Relaxed point defects in Na2Al2Si2Te2Se5S (P1)

Each is one defect in a periodic cell, named by the atoms that it adds and removes. Nearby atoms may have rearranged, and its site needn't be the most stable one. Unless it was free, the lattice is the bulk crystal's, which may come from another functional.

One S vacancy (Al8Na8S3Se20Si8Te8, charge -2), loosely relaxed in r2SCAN+rVV10:
55
Lattice="5.865 4.919 9.5781 12.4484 -0.0012 0.0003 1.8992 12.9493 0.0006" pbc="T T T"
Se 3.807 2.076 1.03
Na 7.613 6.851 1.047
Na 0.93 0.977 1.139
Se 10.114 1.894 1.067
Na 2.214 6.952 1.094
Se 4.885 8.42 1.064
Se 11.092 8.38 1.12
Na 6.769 1.272 1.314
Al 10.896 4.12 1.555
Al 11.851 10.606 1.602
Al 4.45 4.522 1.729
Al 5.627 10.634 1.67
Se 13.264 4.35 1.874
Se 14.186 11 1.949
Se 7.954 11.069 2.017
Se 6.941 4.22 2.07
S 10.31 5.043 3.53
S 11.191 11.47 3.594
S 4.932 11.394 3.695
Si 12.423 5.274 3.783
Si 7.013 11.823 3.943
Si 13.286 11.799 3.885
Si 5.708 4.974 3.993
Te 13.205 7.66 4.031
Te 6.641 7.485 4.089
Te 13.941 14.202 4.201
Te 7.573 14.246 4.289
Na 10.845 9.498 5.639
Se 13.183 4.298 5.722
Se 7.902 10.816 5.813
Se 14.045 10.806 5.808
Na 9.952 3.347 5.895
Se 7.161 4.182 6.01
Na 5.095 9.51 6.02
Al 7.648 6.461 6.246
Al 13.906 6.514 6.275
Al 14.784 13.021 6.377
Al 8.565 13.053 6.392
Na 4.368 3.403 6.501
Se 9.983 6.85 6.716
Se 16.226 6.794 6.799
Se 17.094 13.409 6.838
Se 10.882 13.503 6.779
Se 6.869 7.628 8.224
Se 13.046 7.509 8.263
Se 13.945 13.889 8.448
Se 7.755 13.97 8.457
Si 9.133 7.891 8.588
Te 10.005 10.234 8.612
Si 15.28 7.753 8.661
Si 10.01 14.376 8.715
Si 16.181 14.243 8.759
Te 15.961 10.17 8.925
Te 16.76 16.678 9.043
Te 10.698 16.774 9.095

One S vacancy (Al8Na8S3Se20Si8Te8, charge -1, atomic moments summing to 0.4 μB), relaxed in r2SCAN+rVV10:
55
Lattice="5.865 4.919 9.5781 12.4484 -0.0012 0.0003 1.8992 12.9493 0.0006" pbc="T T T"
Se 3.898 1.977 1.043
Na 1.861 7.115 1.037
Se 10.184 1.893 1.051
Na 7.838 6.999 1.092
Se 4.825 8.407 1.062
Se 11.07 8.376 1.117
Na 0.874 0.878 1.171
Na 6.973 1.024 1.262
Al 10.953 4.121 1.556
Al 5.602 10.615 1.643
Al 11.826 10.601 1.629
Al 4.699 4.26 1.661
Se 13.31 4.378 1.94
Se 7.107 4.276 1.994
Se 7.938 10.997 2.006
Se 14.164 10.959 1.98
S 10.303 5.028 3.522
S 11.161 11.478 3.609
S 4.921 11.415 3.657
Si 12.406 5.286 3.831
Si 5.847 5.078 3.852
Si 7.009 11.801 3.918
Si 13.261 11.794 3.902
Te 6.72 7.57 4.064
Te 13.143 7.681 4.082
Te 7.606 14.226 4.214
Te 13.925 14.196 4.189
Se 13.141 4.313 5.777
Na 10.89 9.627 5.787
Se 7.85 10.828 5.831
Se 14.015 10.821 5.84
Na 9.944 3.333 5.888
Se 7.048 4.249 5.863
Na 4.985 9.55 5.961
Al 7.638 6.513 6.248
Al 13.889 6.527 6.303
Al 14.763 13.042 6.376
Al 8.545 13.07 6.354
Na 6.234 16.232 6.544
Se 9.97 6.898 6.728
Se 16.222 6.806 6.774
Se 17.08 13.425 6.832
Se 10.859 13.475 6.779
Se 13.074 7.524 8.309
Se 6.856 7.555 8.284
Se 13.93 13.936 8.438
Se 7.72 14.028 8.396
Si 9.105 7.841 8.637
Si 15.32 7.762 8.656
Si 9.981 14.359 8.704
Te 9.865 10.225 8.836
Si 16.169 14.262 8.752
Te 16.031 10.169 8.914
Te 10.675 16.753 9.049
Te 16.779 16.69 9.057

One Se vacancy (Al8Na8S4Se19Si8Te8, charge +2), loosely relaxed in r2SCAN+rVV10:
55
Lattice="5.865 4.919 9.5781 12.4484 -0.0012 0.0003 1.8992 12.9493 0.0006" pbc="T T T"
Na 7.944 7.34 1.048
Se 4.951 8.327 1.028
Se 11.14 8.392 1.004
Se 3.961 1.936 1.113
Se 10.318 1.93 1.061
Na 3.133 13.217 1.338
Na 9.616 13.375 1.434
Al 4.833 4.201 1.505
Na 14.315 7.459 1.477
Al 5.781 10.548 1.462
Al 12.024 10.565 1.48
Al 10.951 4.177 1.681
Se 13.27 4.626 2.047
Se 8.108 10.746 1.967
Se 7.103 4.511 2.078
Se 14.347 10.661 2.056
S 3.947 5.167 3.333
S 5.051 11.549 3.368
S 11.3 11.579 3.388
S 10.236 4.861 3.716
Si 7.147 11.763 3.767
Si 13.398 11.752 3.83
Si 6.01 5.372 3.896
Si 12.3 5.307 4
Te 14.154 14.148 4.01
Te 7.876 14.157 4.044
Te 6.804 7.719 4.406
Te 12.743 7.74 4.429
Na 3.531 3.054 5.387
Na 10.734 9.974 5.625
Se 7.755 10.831 5.787
Se 6.314 4.303 5.928
Se 13.169 4.283 5.883
Na 17.05 10.179 5.873
Se 13.993 10.857 5.86
Na 12.175 15.882 5.918
Al 8.567 13.045 6.309
Al 14.849 13.07 6.287
Al 13.755 6.509 6.479
Al 6.074 6.555 6.568
Se 16.109 7.254 6.731
Se 10.931 13.211 6.739
Se 17.198 13.315 6.697
Se 14.101 14.127 8.286
Se 7.836 13.949 8.383
Se 13.081 7.348 8.602
Si 10.086 14.196 8.631
Si 16.369 14.301 8.602
Se 6.657 7.295 8.774
Si 15.28 7.894 8.832
Te 9.725 10.147 8.807
Te 10.841 16.602 8.811
Te 17.237 16.657 8.825
Te 15.92 10.285 9.106
Si 8.721 7.984 9.161

One Se vacancy (Al8Na8S4Se19Si8Te8, charge -2), relaxed in r2SCAN+rVV10:
55
Lattice="5.865 4.919 9.5781 12.4484 -0.0012 0.0003 1.8992 12.9493 0.0006" pbc="T T T"
Se 3.922 1.933 1.024
Se 10.116 1.893 0.97
Se 11.093 8.388 1.048
Na 0.987 1.035 1.075
Na 7.855 7.038 1.099
Se 4.939 8.365 1.135
Na 6.782 0.876 1.174
Na 1.916 7.252 1.299
Al 4.639 4.138 1.546
Al 10.903 4.107 1.489
Al 11.839 10.612 1.595
Al 5.682 10.566 1.704
Se 14.183 10.96 1.943
Se 7.002 4.281 1.995
Se 13.221 4.454 1.969
Se 8.026 10.931 2.022
S 10.138 4.943 3.449
S 4.035 5.082 3.531
S 11.187 11.459 3.592
Si 12.207 5.293 3.847
S 5.032 11.263 3.758
Si 6.154 5.222 3.926
Si 13.278 11.803 3.853
Si 7.111 11.733 3.959
Te 7.07 7.535 4.133
Te 13.914 14.215 4.143
Te 12.773 7.733 4.174
Te 7.622 14.181 4.244
Na 9.614 3.337 5.786
Se 6.643 4.133 5.849
Se 12.939 4.364 5.83
Se 14.061 10.838 5.786
Na 3.699 3.392 5.869
Se 8.005 10.819 5.885
Al 13.723 6.587 6.3
Na 5.479 9.265 6.266
Na 11.135 10.042 6.317
Al 14.778 13.068 6.326
Al 8.24 6.228 6.395
Al 8.559 13.098 6.408
Se 16.068 6.836 6.701
Se 10.893 13.49 6.8
Se 17.095 13.471 6.764
Se 6.985 7.503 8.209
Se 12.949 7.585 8.33
Si 9.35 7.758 8.34
Se 13.955 13.947 8.393
Se 7.778 14.012 8.476
Si 15.225 7.784 8.602
Si 16.191 14.294 8.697
Si 10.035 14.298 8.783
Te 15.983 10.177 8.854
Te 16.817 16.706 9.01
Te 9.682 10.372 9.077
Te 10.718 16.691 9.104

One Se vacancy (Al8Na8S4Se19Si8Te8, charge +1, atomic moments summing to 0.5 μB), relaxed in r2SCAN+rVV10:
55
Lattice="5.865 4.919 9.5781 12.4484 -0.0012 0.0003 1.8992 12.9493 0.0006" pbc="T T T"
Se 4.961 8.344 1.021
Se 11.164 8.397 1.022
Se 4.027 1.885 1.064
Se 10.226 1.918 1.082
Na 7.89 7.248 1.055
Na 9.37 13.473 1.305
Na 1.932 7.314 1.356
Na 3.25 13.41 1.402
Al 4.73 4.15 1.495
Al 5.784 10.561 1.483
Al 12.015 10.586 1.509
Al 10.928 4.145 1.688
Se 8.11 10.759 1.987
Se 14.348 10.759 2.018
Se 7.027 4.491 2.086
Se 13.25 4.536 2.061
S 3.891 5.136 3.361
S 5.056 11.533 3.405
S 11.303 11.55 3.442
S 10.213 4.892 3.704
Si 7.153 11.767 3.797
Si 13.4 11.762 3.833
Si 5.956 5.347 3.909
Si 12.289 5.31 3.971
Te 7.844 14.168 4.066
Te 14.117 14.164 4.059
Te 6.769 7.682 4.424
Te 12.774 7.748 4.351
Na 3.496 3.063 5.395
Se 7.793 10.835 5.802
Se 14.047 10.846 5.847
Se 6.282 4.27 5.934
Se 13.129 4.321 5.895
Na 4.66 10.109 5.886
Na 10.911 10.082 5.881
Na 12.124 15.973 5.926
Al 8.575 13.058 6.314
Al 14.85 13.066 6.312
Al 13.763 6.553 6.431
Al 6.111 6.52 6.649
Se 16.118 7.226 6.749
Se 10.938 13.302 6.711
Se 17.194 13.333 6.724
Se 14.09 14.085 8.324
Se 7.851 13.974 8.388
Se 13.059 7.434 8.526
Si 10.101 14.229 8.634
Si 16.355 14.298 8.635
Se 6.75 7.351 8.75
Si 9.035 7.68 8.69
Si 15.268 7.895 8.824
Te 10.848 16.631 8.841
Te 9.703 10.115 8.851
Te 17.166 16.67 8.866
Te 15.932 10.28 9.111

One Se vacancy (Al8Na8S4Se19Si8Te8, charge -1, atomic moments summing to 0.4 μB), loosely relaxed in r2SCAN+rVV10:
55
Lattice="5.865 4.919 9.5781 12.4484 -0.0012 0.0003 1.8992 12.9493 0.0006" pbc="T T T"
Se 3.902 1.902 1.016
Se 10.107 1.904 1.016
Na 6.828 0.79 1.112
Na 0.95 0.863 1.147
Na 7.92 7.107 1.107
Se 4.907 8.357 1.106
Se 11.09 8.397 1.055
Na 1.878 7.228 1.228
Al 10.927 4.109 1.525
Al 4.682 4.101 1.553
Al 11.857 10.618 1.582
Al 5.667 10.569 1.66
Se 14.203 10.948 1.94
Se 7.045 4.33 1.997
Se 13.25 4.457 1.995
Se 8.011 10.898 2.008
S 10.18 4.973 3.486
S 4.089 5.024 3.562
S 11.206 11.493 3.569
S 5.006 11.323 3.691
Si 13.301 11.81 3.846
Si 6.199 5.234 3.924
Si 12.254 5.319 3.865
Si 7.093 11.737 3.924
Te 13.957 14.22 4.139
Te 7.044 7.581 4.223
Te 12.826 7.752 4.18
Te 7.659 14.174 4.199
Na 9.752 3.196 5.717
Se 12.96 4.373 5.843
Se 14.071 10.839 5.783
Na 3.755 3.352 5.918
Se 6.812 4.203 5.879
Se 7.938 10.808 5.862
Na 5.266 9.435 6.22
Na 11.132 10.126 6.191
Al 13.75 6.595 6.314
Al 14.799 13.064 6.326
Al 8.557 13.071 6.376
Al 7.863 6.405 6.536
Se 16.09 6.861 6.724
Se 10.898 13.418 6.781
Se 17.117 13.446 6.769
Se 6.784 7.569 8.38
Se 12.969 7.569 8.351
Si 9.167 7.697 8.406
Se 7.782 14.001 8.435
Se 13.969 13.967 8.378
Si 15.235 7.786 8.639
Si 10.036 14.274 8.737
Si 16.208 14.295 8.69
Te 15.965 10.186 8.907
Te 9.717 10.257 9.016
Te 10.746 16.67 9.03
Te 16.85 16.706 8.991

One Te vacancy (Al8Na8S4Se20Si8Te7, charge -2), loosely relaxed in r2SCAN+rVV10:
55
Lattice="5.865 4.919 9.5781 12.4484 -0.0012 0.0003 1.8992 12.9493 0.0006" pbc="T T T"
Na 6.614 0.923 1.045
Se 3.864 1.944 0.984
Se 10.091 1.905 1.036
Na 0.987 1.108 1.088
Na 7.908 7.044 1.1
Se 4.994 8.356 1.098
Se 11.089 8.388 1.087
Na 2.326 6.898 1.258
Al 4.227 4.46 1.36
Al 10.918 4.094 1.543
Al 11.877 10.595 1.628
Al 5.656 10.586 1.71
Se 6.778 4.427 1.897
Se 13.262 4.334 1.957
Se 8.001 10.978 2.04
Se 14.208 10.975 1.981
S 10.23 4.989 3.496
S 11.21 11.377 3.649
S 3.924 5.022 3.768
Si 12.33 5.25 3.83
S 5.019 11.342 3.751
Si 6.015 5.254 3.856
Si 13.303 11.759 3.922
Te 13.084 7.654 4.039
Si 7.102 11.78 3.976
Te 6.867 7.641 4.113
Te 13.908 14.185 4.179
Te 7.68 14.208 4.254
Na 10.535 9.138 5.504
Se 6.815 4.319 5.83
Se 13.08 4.325 5.807
Se 14.106 10.812 5.842
Se 7.965 10.812 5.889
Na 3.796 3.36 6.014
Na 9.911 3.497 6.004
Na 5.201 9.491 6.192
Al 13.843 6.562 6.283
Al 14.808 13.047 6.348
Al 7.708 6.521 6.356
Al 8.626 13.074 6.405
Se 10.02 6.491 6.666
Se 16.168 6.845 6.775
Se 10.936 13.495 6.819
Se 17.125 13.461 6.808
Se 6.972 7.761 8.231
Se 13.013 7.588 8.278
Se 13.979 13.966 8.405
Si 9.4 8.154 8.544
Se 7.817 13.832 8.531
Si 15.261 7.799 8.647
Si 16.211 14.296 8.734
Si 10.051 14.302 8.774
Te 15.988 10.201 8.939
Te 10.655 16.728 9.146
Te 16.844 16.706 9.054

One Te vacancy (Al8Na8S4Se20Si8Te7, charge -1, atomic moments summing to 0.4 μB), loosely relaxed in r2SCAN+rVV10:
55
Lattice="5.865 4.919 9.5781 12.4484 -0.0012 0.0003 1.8992 12.9493 0.0006" pbc="T T T"
Na 6.754 0.859 1.084
Na 0.89 0.97 1.143
Se 3.852 1.824 1.095
Se 10.108 1.928 1.064
Na 7.942 7.127 1.054
Se 4.989 8.331 1.095
Se 11.068 8.405 1.079
Na 2.3 6.985 1.376
Al 4.352 4.186 1.463
Al 10.934 4.125 1.554
Al 11.878 10.609 1.599
Al 5.64 10.582 1.673
Se 6.795 4.445 1.84
Se 13.286 4.367 1.955
Se 7.983 10.963 2.005
Se 14.21 10.955 1.991
S 10.267 5.023 3.519
S 3.943 5.032 3.642
S 11.191 11.438 3.596
S 4.998 11.364 3.701
Si 6.049 5.294 3.816
Si 12.367 5.29 3.836
Si 7.084 11.771 3.94
Si 13.288 11.777 3.911
Te 6.865 7.668 4.112
Te 13.101 7.691 4.067
Te 13.908 14.199 4.173
Te 7.703 14.185 4.259
Na 10.543 9.253 5.356
Se 6.844 4.347 5.778
Se 13.1 4.353 5.81
Se 14.062 10.826 5.843
Se 7.92 10.779 5.858
Na 3.767 3.331 5.959
Na 9.983 3.459 6.012
Na 5.12 9.579 6.167
Al 13.855 6.588 6.311
Al 14.798 13.052 6.34
Al 7.686 6.56 6.368
Al 8.61 13.022 6.409
Se 10.005 6.706 6.773
Se 16.183 6.885 6.792
Se 10.925 13.415 6.821
Se 17.118 13.439 6.794
Se 13.024 7.578 8.317
Se 6.937 7.688 8.316
Se 13.975 14.015 8.378
Se 7.802 13.758 8.542
Si 15.271 7.814 8.675
Si 9.299 8.08 8.702
Si 16.214 14.31 8.711
Si 10.031 14.234 8.756
Te 15.988 10.218 8.951
Te 16.888 16.714 9.01
Te 10.61 16.664 9.078

One Al vacancy (Al7Na8S4Se20Si8Te8, charge -3), relaxed in r2SCAN+rVV10:
55
Lattice="5.865 4.919 9.5781 12.4484 -0.0012 0.0003 1.8992 12.9493 0.0006" pbc="T T T"
Na 7.478 6.761 0.649
Se 3.635 1.76 1.05
Se 10.122 1.936 1.039
Na 0.786 0.997 1.081
Se 5.006 8.445 1.134
Se 11.004 8.41 1.095
Na 6.483 1.64 1.352
Al 10.859 4.158 1.6
Na 2.921 6.36 1.61
Al 11.826 10.597 1.603
Al 5.629 10.718 1.633
Se 7.937 11.243 1.921
Se 13.238 4.278 1.952
Se 14.156 10.993 1.992
Se 7.248 4.332 2.081
S 10.314 5.066 3.584
S 11.146 11.408 3.616
S 4.053 5.075 3.738
S 4.949 11.442 3.673
Si 6.115 5.222 3.771
Si 12.428 5.263 3.832
Si 13.227 11.786 3.912
Si 7.04 11.867 3.917
Te 6.963 7.661 4.029
Te 13.195 7.66 3.998
Te 13.828 14.21 4.192
Te 7.621 14.248 4.42
Na 10.821 9.412 5.731
Se 7.913 10.762 5.746
Se 13.141 4.342 5.82
Se 14.029 10.839 5.84
Na 9.735 3.406 5.92
Na 3.781 3.466 5.933
Se 6.865 4.366 5.854
Na 5.153 9.544 6.008
Al 7.67 6.578 6.279
Al 13.935 6.571 6.252
Al 14.738 13.077 6.356
Al 8.556 12.938 6.496
Se 9.991 6.717 6.803
Se 16.251 6.871 6.753
Se 10.865 13.459 6.823
Se 17.053 13.457 6.799
Se 13.099 7.583 8.239
Se 6.88 7.697 8.225
Se 13.922 14.018 8.396
Si 15.332 7.814 8.626
Se 7.752 13.665 8.621
Si 9.175 7.797 8.734
Te 10.083 10.092 8.677
Si 16.168 14.31 8.735
Si 9.953 14.244 8.78
Te 16.04 10.222 8.928
Te 16.845 16.709 9.018
Te 10.476 16.693 9.066

One Al vacancy (Al7Na8S4Se20Si8Te8, charge -2, atomic moments summing to 0.6 μB), loosely relaxed in r2SCAN+rVV10:
55
Lattice="5.865 4.919 9.5781 12.4484 -0.0012 0.0003 1.8992 12.9493 0.0006" pbc="T T T"
Na 0.827 0.913 1.132
Se 3.711 1.547 1.053
Se 10.034 1.968 1.075
Na 7.994 7.141 1.089
Se 5.061 8.379 1.088
Se 10.986 8.42 1.069
Na 6.63 1.406 1.263
Al 10.924 4.146 1.558
Al 11.806 10.608 1.609
Al 5.637 10.668 1.583
Se 6.717 4.566 1.726
Na 2.738 6.618 1.742
Se 7.957 11.15 1.918
Se 13.274 4.28 1.961
Se 14.148 10.956 1.977
S 10.279 5.042 3.53
S 4.959 11.427 3.617
S 11.151 11.407 3.631
Si 5.927 5.351 3.703
Si 12.388 5.263 3.821
S 3.878 5.206 3.859
Si 7.048 11.826 3.891
Si 13.24 11.778 3.894
Te 13.106 7.672 4.018
Te 6.88 7.727 4.054
Te 13.859 14.198 4.163
Te 7.628 14.23 4.336
Se 6.932 4.374 5.617
Se 13.098 4.349 5.812
Se 7.862 10.748 5.767
Se 14.058 10.834 5.826
Na 3.8 3.408 5.927
Na 9.905 3.384 5.966
Na 4.991 9.601 5.951
Na 11.025 9.627 6.023
Al 7.689 6.578 6.237
Al 13.952 6.565 6.229
Al 14.757 13.081 6.337
Al 8.533 12.951 6.433
Se 10.011 6.778 6.77
Se 16.248 6.898 6.791
Se 10.864 13.343 6.775
Se 17.072 13.471 6.78
Se 13.076 7.583 8.212
Se 6.926 7.632 8.257
Se 13.924 14.039 8.361
Si 15.299 7.847 8.645
Se 7.773 13.561 8.61
Si 9.98 14.144 8.739
Si 16.167 14.337 8.7
Si 9.196 7.63 8.791
Te 16.039 10.24 8.931
Te 10.476 16.602 8.991
Te 16.859 16.728 9.008
Te 10.13 9.955 9.085

One Si vacancy (Al8Na8S4Se20Si7Te8, charge -4), relaxed in r2SCAN+rVV10:
55
Lattice="5.865 4.919 9.5781 12.4484 -0.0012 0.0003 1.8992 12.9493 0.0006" pbc="T T T"
Na 7.038 6.52 0.196
Na 1.266 1.505 0.93
Se 10.145 1.86 0.9
Se 11.036 8.37 1.064
Na 6.803 0.939 1.257
Se 5.016 8.565 1.266
Al 10.916 4.084 1.378
Na 2.518 6.938 1.434
Se 4.04 1.711 1.467
Al 4.7 3.916 1.458
Al 11.839 10.561 1.607
Se 13.255 4.428 1.791
Al 5.672 10.798 1.811
Se 14.161 10.927 2.009
Se 7.103 4.186 2.058
Se 8.017 11.092 2.15
S 10.236 4.908 3.357
S 4.102 5.083 3.429
S 11.139 11.396 3.595
Si 12.304 5.242 3.714
Si 6.202 5.292 3.842
S 5.044 11.44 3.891
Si 13.214 11.773 3.888
Te 7.094 7.618 3.992
Te 12.974 7.657 4.005
Si 7.134 11.887 4.102
Te 13.833 14.194 4.133
Te 7.736 14.288 4.483
Se 13.099 4.247 5.642
Na 3.743 3.487 5.806
Se 13.978 10.855 5.842
Se 6.729 4.423 5.896
Na 9.744 3.652 5.959
Se 7.995 10.872 5.979
Na 5.32 9.366 6.103
Al 13.712 6.5 6.217
Na 10.651 9.135 6.224
Al 14.728 13.089 6.322
Al 7.779 6.668 6.475
Se 10.062 6.413 6.628
Se 16.055 6.797 6.574
Al 8.634 13.103 6.599
Se 17.05 13.474 6.771
Se 10.928 13.67 6.943
Se 6.609 7.785 8.102
Se 12.99 7.434 8.282
Se 13.932 13.981 8.402
Si 15.259 7.711 8.508
Se 7.806 13.909 8.695
Si 16.17 14.278 8.725
Te 15.874 10.152 8.8
Si 10.03 14.431 8.919
Te 10.131 10.313 9.002
Te 16.822 16.683 9.02
Te 10.647 16.851 9.219

One Si vacancy (Al8Na8S4Se20Si7Te8, charge -3, atomic moments summing to 0.6 μB), relaxed in r2SCAN+rVV10:
55
Lattice="5.865 4.919 9.5781 12.4484 -0.0012 0.0003 1.8992 12.9493 0.0006" pbc="T T T"
Se 10.235 1.893 0.918
Na 1.244 1.478 1.024
Se 11.049 8.38 1.084
Na 6.784 0.893 1.163
Se 4.965 8.448 1.213
Na 2.306 7.03 1.403
Se 4.019 1.627 1.515
Al 10.924 4.125 1.476
Al 4.582 3.848 1.554
Al 11.854 10.562 1.647
Al 5.674 10.697 1.747
Se 6.977 4.353 1.911
Se 13.252 4.439 1.928
Se 14.179 10.906 2.059
Se 8.009 11.053 2.071
S 10.214 4.918 3.453
S 4.063 5.086 3.48
S 11.149 11.388 3.642
Si 12.278 5.271 3.832
Si 6.17 5.362 3.809
S 5.035 11.428 3.792
Si 13.227 11.771 3.931
Te 7.058 7.684 4.015
Si 7.119 11.889 3.998
Te 12.996 7.681 4.068
Te 13.857 14.197 4.144
Te 7.796 14.275 4.422
Se 13.15 4.298 5.74
Se 6.798 4.479 5.847
Na 3.804 3.447 5.855
Se 7.95 10.849 5.874
Se 14.001 10.874 5.9
Na 10.616 9.179 5.999
Na 9.903 3.617 6.076
Na 5.323 9.436 6.177
Al 13.778 6.557 6.277
Al 14.766 13.12 6.331
Al 7.898 6.688 6.388
Al 8.622 13.051 6.543
Se 10.162 6.438 6.618
Se 16.132 6.869 6.657
Se 17.085 13.496 6.785
Se 10.939 13.449 6.984
Se 6.961 7.946 8.154
Se 13.04 7.533 8.324
Se 13.955 14.022 8.4
Si 15.309 7.796 8.575
Se 7.769 13.895 8.617
Si 16.198 14.299 8.742
Te 15.946 10.22 8.882
Si 9.995 14.343 8.877
Te 9.591 9.97 8.982
Te 16.869 16.7 9.056
Te 10.614 16.759 9.165
Na 12.686 11.359 9.313

One interstitial S atom (Al8Na8S5Se20Si8Te8, charge -2), loosely relaxed in r2SCAN+rVV10:
57
Lattice="5.865 4.919 9.5781 12.4484 -0.0012 0.0003 1.8992 12.9493 0.0006" pbc="T T T"
Na 13.967 7.364 0.873
Se 10.292 1.886 1.027
Se 4.576 8.322 1.032
Na 6.675 0.631 1.067
Na 0.857 0.67 1.127
Se 3.925 1.915 1.109
Na 7.808 7.435 1.218
Se 10.934 8.348 1.206
Al 10.964 4.105 1.617
Al 5.401 10.486 1.623
Al 4.732 4.12 1.668
Al 11.777 10.55 1.678
Se 7.042 4.69 1.886
Se 14.13 10.845 1.945
Se 13.297 4.472 1.999
Se 7.682 10.984 2.077
S 10.285 4.964 3.598
S 4.123 4.834 3.722
S 4.634 11.015 3.67
S 11.22 11.294 3.707
Te 9.677 14.523 3.69
Si 6.203 5.309 3.92
Si 12.372 5.298 3.914
Si 13.297 11.67 3.919
Si 6.627 11.739 4.004
Te 6.778 7.744 4.204
Te 13.029 7.701 4.184
Te 14.044 14.076 4.154
S 6.454 13.759 4.398
Na 9.743 2.873 5.577
Al 8.52 13.371 5.659
Se 13.128 4.321 5.85
Se 7.835 10.939 5.766
Se 6.99 4.41 5.885
Se 14.031 10.761 5.906
Na 5.947 16.084 6.144
Na 4.921 9.635 6.154
Na 10.933 9.933 6.154
Al 13.861 6.549 6.357
Al 7.653 6.64 6.387
Al 14.723 13.01 6.43
Se 16.197 6.871 6.784
Se 9.974 7.031 6.82
Se 10.927 13.177 6.853
Se 17.018 13.368 6.972
Se 7.726 14.101 7.966
Se 6.821 7.547 8.441
Se 13.087 7.499 8.414
Se 13.829 14.007 8.424
Si 9.924 14.205 8.551
Si 15.343 7.776 8.709
Si 9.068 7.848 8.752
Si 16.065 14.255 8.823
Te 15.968 10.197 9.018
Te 10.643 16.615 8.969
Te 9.674 10.243 9.104
Te 16.76 16.663 9.111

One interstitial S atom (Al8Na8S5Se20Si8Te8, charge -1, atomic moments summing to 0.6 μB), relaxed in r2SCAN+rVV10:
57
Lattice="5.865 4.919 9.5781 12.4484 -0.0012 0.0003 1.8992 12.9493 0.0006" pbc="T T T"
Na 6.548 0.575 0.832
Na 13.99 7.312 0.907
Se 10.253 1.898 1.042
Na 0.766 0.695 1.065
Se 3.825 1.919 1.106
Na 7.835 7.197 1.114
Se 4.627 8.37 1.096
Se 11.002 8.346 1.172
Al 10.952 4.113 1.63
Al 4.636 4.117 1.672
Al 11.828 10.547 1.671
Al 5.442 10.554 1.664
Se 6.982 4.491 1.959
Se 13.282 4.454 2.022
Se 14.179 10.861 1.95
Se 7.742 11.021 2.098
S 10.263 4.965 3.612
Te 9.642 14.242 3.649
S 4.036 4.899 3.705
S 4.704 11.245 3.684
S 11.275 11.261 3.724
Si 6.127 5.3 3.914
Si 12.356 5.297 3.933
Si 13.351 11.671 3.926
Si 6.735 11.847 3.994
Te 6.783 7.72 4.136
Te 13.021 7.705 4.175
Te 13.996 14.101 4.177
S 6.717 13.924 4.382
Na 9.644 2.919 5.571
Se 7.808 10.934 5.793
Se 13.096 4.332 5.878
Se 6.897 4.389 5.882
Se 14.093 10.764 5.906
Al 8.644 13.249 5.859
Na 3.929 3.187 6.147
Na 4.881 9.672 6.097
Na 11.019 9.809 6.147
Al 7.628 6.624 6.345
Al 13.849 6.561 6.353
Al 14.735 13.026 6.433
Se 16.179 6.886 6.802
Se 9.943 6.988 6.821
Se 10.958 13.197 6.913
Se 17.041 13.384 6.927
Se 7.76 14.113 8.028
Se 13.056 7.545 8.392
Se 6.776 7.586 8.365
Se 13.88 13.996 8.455
Si 9.953 14.244 8.631
Si 15.311 7.796 8.715
Si 9.018 7.852 8.726
Si 16.12 14.262 8.806
Te 15.961 10.206 9.037
Te 10.67 16.646 8.982
Te 9.668 10.245 9.079
Te 16.796 16.673 9.113

One interstitial Se atom (Al8Na8S4Se21Si8Te8, charge -2), relaxed in r2SCAN+rVV10:
57
Lattice="5.865 4.919 9.5781 12.4484 -0.0012 0.0003 1.8992 12.9493 0.0006" pbc="T T T"
Na 13.955 7.36 0.874
Se 10.291 1.872 1.015
Se 4.565 8.314 1.038
Na 6.622 0.662 1.085
Se 3.875 1.926 1.06
Na 0.891 0.705 1.167
Na 7.819 7.345 1.174
Se 10.933 8.329 1.222
Al 10.965 4.086 1.615
Al 5.399 10.474 1.63
Al 4.672 4.126 1.659
Al 11.767 10.531 1.711
Se 6.998 4.628 1.873
Se 14.119 10.852 1.947
Se 13.299 4.437 2.003
Se 7.681 10.983 2.066
S 10.286 4.947 3.595
S 4.094 4.847 3.719
S 4.635 10.995 3.678
Te 9.784 14.463 3.673
S 11.229 11.231 3.759
Si 6.179 5.3 3.895
Si 12.374 5.279 3.914
Si 13.301 11.651 3.937
Si 6.619 11.764 3.974
Te 6.786 7.731 4.156
Te 13.05 7.679 4.166
Te 14.039 14.061 4.166
Se 6.382 13.939 4.295
Na 9.767 2.88 5.603
Se 7.819 10.993 5.75
Al 8.57 13.402 5.665
Se 13.11 4.313 5.862
Se 6.986 4.399 5.854
Se 14.066 10.75 5.914
Na 5.017 9.653 6.196
Na 11.041 9.908 6.228
Na 4.08 3.265 6.313
Al 13.86 6.539 6.347
Al 7.65 6.635 6.342
Al 14.745 13.005 6.433
Se 16.197 6.862 6.769
Se 9.966 7.043 6.78
Se 10.926 13.191 6.865
Se 17.029 13.394 6.985
Se 7.727 14.126 7.967
Se 13.089 7.501 8.4
Se 6.797 7.554 8.382
Se 13.825 13.979 8.432
Si 9.92 14.215 8.566
Si 15.348 7.768 8.697
Si 9.041 7.866 8.699
Si 16.057 14.243 8.844
Te 15.973 10.19 9.02
Te 10.637 16.622 8.984
Te 9.643 10.258 9.085
Te 16.717 16.66 9.162
